Relaxed surfaces of Cu2GeTe3 (Imm2)

Miller indices refer to the conventional cell with roughly a = 4.2 Å, b = 12.6 Å, c = 5.9 Å. A slab's termination, or an adsorbate's site, needn't be the most stable one. Unless it was free, the lattice is the bulk crystal's, which may come from another functional.

A (101) slab (10 Cu, 5 Ge and 15 Te atoms), relaxed in r2SCAN+rVV10 with the first 12 atoms held:
30
Lattice="7.2692 0 0 -3.6324 6.2966 0 0 0 29.0133" pbc="T T F"
Te 2.505 4.338 11.429
Te 2.514 0.002 11.512
Te -1.254 2.179 11.512
Cu 2.53 0.164 14.044
Cu -1.122 2.273 14.044
Ge 2.464 4.266 14.129
Te 0.124 0.215 14.886
Te 3.77 2.176 14.969
Te 0.001 4.353 14.969
Cu 3.786 2.338 17.502
Cu 0.133 4.447 17.502
Ge 0.083 0.144 17.586
Ge 0.047 0.082 6.709
Cu 3.717 2.195 7.767
Cu 0.044 4.316 7.767
Te 4.978 0.094 8.016
Te 1.251 2.166 8.022
Te -2.406 4.359 8.016
Cu 4.892 0.089 10.567
Cu -2.367 4.282 10.567
Ge 1.205 2.086 10.682
Te 1.369 2.369 18.311
Te 4.874 0.23 18.421
Te -2.236 4.337 18.421
Cu 4.961 0.176 20.979
Ge 1.301 2.253 21.02
Cu -2.327 4.386 20.979
Te 2.533 4.386 21.846
Te 2.563 0.134 21.853
Te -1.165 2.287 21.853

A (010) slab (4 Cu, 2 Ge and 6 Te atoms), relaxed in r2SCAN+rVV10:
12
Lattice="4.2726 0 0 0 5.8837 0 0 0 24.907" pbc="T T F"
Te 0 1.481 7.036
Cu 2.136 2.592 7.707
Ge 0 0.223 9.276
Te 2.136 4.462 9.339
Cu 2.136 2.995 11.427
Te 0 1.635 11.483
Te 2.136 4.577 13.424
Cu 0 0.053 13.48
Te 0 1.52 15.568
Ge 2.136 3.165 15.631
Cu 0 5.534 17.2
Te 2.136 4.423 17.871

A (011) slab (6 Cu, 3 Ge and 9 Te atoms), relaxed in r2SCAN+rVV10 with the first 8 atoms held:
18
Lattice="4.2726 0 0 2.1363 6.9482 0 0 0 29.8464" pbc="T T F"
Cu 4.273 6.272 12.056
Te 2.136 1.84 12.46
Ge 4.273 2.541 13.958
Te 4.273 5.117 14.332
Cu 2.136 5.636 15.6
Te 4.273 1.174 16.175
Cu 2.136 1.815 17.386
Te 2.136 4.332 17.791
Te 4.273 6.265 7.287
Ge 4.273 0.094 8.676
Te 4.273 2.668 8.944
Cu 2.136 3.132 10.238
Te 2.136 5.613 10.883
Ge 4.273 4.88 19.411
Te 2.136 0.623 19.644
Cu 4.273 1.542 20.646
Cu 2.136 2.615 21.341
Te 4.273 3.804 21.945

A (031) slab (10 Cu, 5 Ge and 15 Te atoms), relaxed in r2SCAN+rVV10 with the first 11 atoms held:
30
Lattice="4.2726 0 0 2.1363 10.8404 0 0 0 28.8863" pbc="T T F"
Cu 2.136 3.598 11.414
Cu 4.273 7.199 11.432
Ge 4.273 0.095 11.507
Te 2.136 3.539 13.963
Te 4.273 7.312 13.981
Te 2.136 10.835 14.108
Cu 2.136 1.148 14.848
Cu 2.136 8.388 14.831
Ge 4.273 4.885 14.923
Te 2.136 1.262 17.398
Te 2.136 8.329 17.38
Te 4.273 4.845 7.118
Te 2.136 8.617 7.129
Te 2.136 1.305 7.241
Cu 4.273 2.411 8.018
Cu 4.273 9.734 7.969
Ge 2.136 6.197 8.074
Te 4.273 9.587 10.527
Te 4.273 2.533 10.562
Te 2.136 6.045 10.689
Te 4.273 4.78 17.538
Cu 4.273 2.338 18.27
Cu 2.136 5.944 18.307
Ge 4.273 9.67 18.328
Te 4.273 2.505 20.834
Te 2.136 5.905 20.87
Cu 4.273 0.043 21.014
Te 4.273 9.598 20.954
Cu 4.273 7.113 21.092
Ge 2.136 3.576 22.232

A (112) slab (10 Cu, 5 Ge and 15 Te atoms), relaxed in r2SCAN+rVV10 with the first 10 atoms held:
30
Lattice="7.2692 0 0 -2.3768 9.149 0 0 0 25.4925" pbc="T T F"
Cu -1.102 8.588 11.129
Te 2.514 1.652 11.224
Te 3.761 8.954 11.889
Ge 2.464 6.589 12.037
Cu -1.122 4.712 12.711
Te 0.001 6.987 12.781
Cu 2.53 2.759 13.508
Te 3.77 4.971 13.604
Te 0.124 3.124 14.268
Ge 6.096 0.759 14.416
Ge 0.049 0.127 7.036
Te 1.352 2.426 7.182
Te 4.839 0.641 7.801
Cu 1.354 7.731 8.563
Te -1.138 7.627 8.782
Cu 4.97 5.515 9.331
Te 2.485 5.685 9.501
Ge 1.218 3.251 9.604
Cu 4.853 1.3 10.25
Te 6.035 3.58 10.444
Te 3.578 1.049 15.056
Cu 0.03 7.896 15.196
Cu 3.58 5.838 16.001
Te 4.85 8.14 15.968
Cu 1.653 0.628 16.83
Ge 0.001 4.082 16.797
Te 1.229 6.356 16.853
Cu 3.36 2.491 17.087
Te 4.847 4.401 17.666
Te 1.237 2.478 18.446
